Relaxed surfaces of V3CrB4 (Amm2)

Miller indices refer to the conventional cell with roughly a = 5.9 Å, b = 3.0 Å, c = 8.0 Å. A slab's termination, or an adsorbate's site, needn't be the most stable one. Unless it was free, the lattice is the bulk crystal's, which may come from another functional.

A (001) slab with O added as an adsorbate (B16Cr4OV12), relaxed in RPBE with the first 16 atoms held:
33
Lattice="-6.0731 0 0 -3.0366 -5.9407 0 0 0 20.9373" pbc="T T F"
V -7.591 -4.432 6.09
V -4.555 -4.432 6.09
V -4.555 -1.509 6.09
V -1.518 -1.509 6.09
B -6.073 -2.97 6.734
B -3.037 -2.97 6.734
B -3.037 0 6.712
B 0 0 6.712
B -6.073 -4.447 7.721
B -3.037 -4.447 7.721
B -6.073 -1.494 7.721
B -3.037 -1.494 7.721
Cr -4.555 -2.97 8.383
Cr -1.518 -2.97 8.383
V -4.555 0 8.398
V -1.518 0 8.398
V -6.086 -4.464 10.073
V -3.023 -4.464 10.074
V -6.06 -1.477 10.074
V -3.05 -1.477 10.074
B -7.591 -2.999 10.707
B -4.555 -2.942 10.707
B -1.518 0 10.747
B -4.555 0 10.855
B -4.555 -4.423 11.661
B -1.518 -1.518 11.661
B -7.591 -4.474 11.829
B -4.555 -1.466 11.829
Cr -6.073 -2.97 12.206
Cr -3.037 -2.971 12.206
V -2.826 0 12.571
V -0.21 0 12.571
O -1.517 0 13.889

A (001) slab with O added as an adsorbate (B16Cr4OV12), relaxed in RPBE with the first 16 atoms held:
33
Lattice="-6.0731 0 0 -3.0366 -5.9407 0 0 0 20.9373" pbc="T T F"
V -3.037 0 6.078
V 0 0 6.078
Cr -6.073 -2.97 6.217
Cr -3.037 -2.97 6.217
B -7.591 -4.454 6.688
B -4.555 -4.454 6.688
B -4.555 -1.487 6.688
B -1.518 -1.487 6.688
B -4.555 -2.97 7.719
B -1.518 -2.97 7.719
B -4.555 0 7.711
B -1.518 0 7.711
V -6.073 -4.445 8.398
V -3.037 -4.445 8.398
V -6.073 -1.496 8.398
V -3.037 -1.496 8.398
Cr -7.57 -2.97 10.06
Cr -4.577 -2.97 10.06
V -4.555 0 10.092
V -1.518 0 10.092
B -3.037 -4.477 10.713
B -3.037 -1.464 10.713
B -6.073 -4.455 10.776
B -6.073 -1.486 10.776
B -3.037 -2.97 11.56
B -6.073 -2.97 11.744
B -6.073 -5.93 11.805
B -6.073 -0.01 11.805
V -7.645 -4.418 12.374
V -4.501 -4.418 12.374
V -4.501 -1.522 12.374
V -1.572 -1.522 12.374
O -3.037 -2.97 13.133

A (001) slab with O added as an adsorbate (B16Cr4OV12), relaxed in RPBE with the first 16 atoms held:
33
Lattice="-6.0731 0 0 -3.0366 -5.9407 0 0 0 20.9373" pbc="T T F"
V -3.037 0 6.078
V 0 0 6.078
Cr -6.073 -2.97 6.217
Cr -3.037 -2.97 6.217
B -7.591 -4.454 6.688
B -4.555 -4.454 6.688
B -4.555 -1.487 6.688
B -1.518 -1.487 6.688
B -4.555 -2.97 7.719
B -1.518 -2.97 7.719
B -4.555 0 7.711
B -1.518 0 7.711
V -6.073 -4.445 8.398
V -3.037 -4.445 8.398
V -6.073 -1.496 8.398
V -3.037 -1.496 8.398
V -7.591 -5.938 10.082
V -4.555 -5.934 10.087
Cr -4.555 -2.96 10.075
Cr -1.518 -2.954 10.088
B -6.076 -4.443 10.738
B -3.033 -4.443 10.738
B -6.072 -1.488 10.762
B -3.037 -1.488 10.762
B -9.097 -5.938 11.749
B -6.086 -5.938 11.749
B -6.063 -2.967 11.724
B -3.047 -2.967 11.724
V -4.555 -4.456 12.333
V -7.591 -4.418 12.335
V -4.555 -1.506 12.374
V -1.518 -1.493 12.628
O -1.518 -1.474 14.263
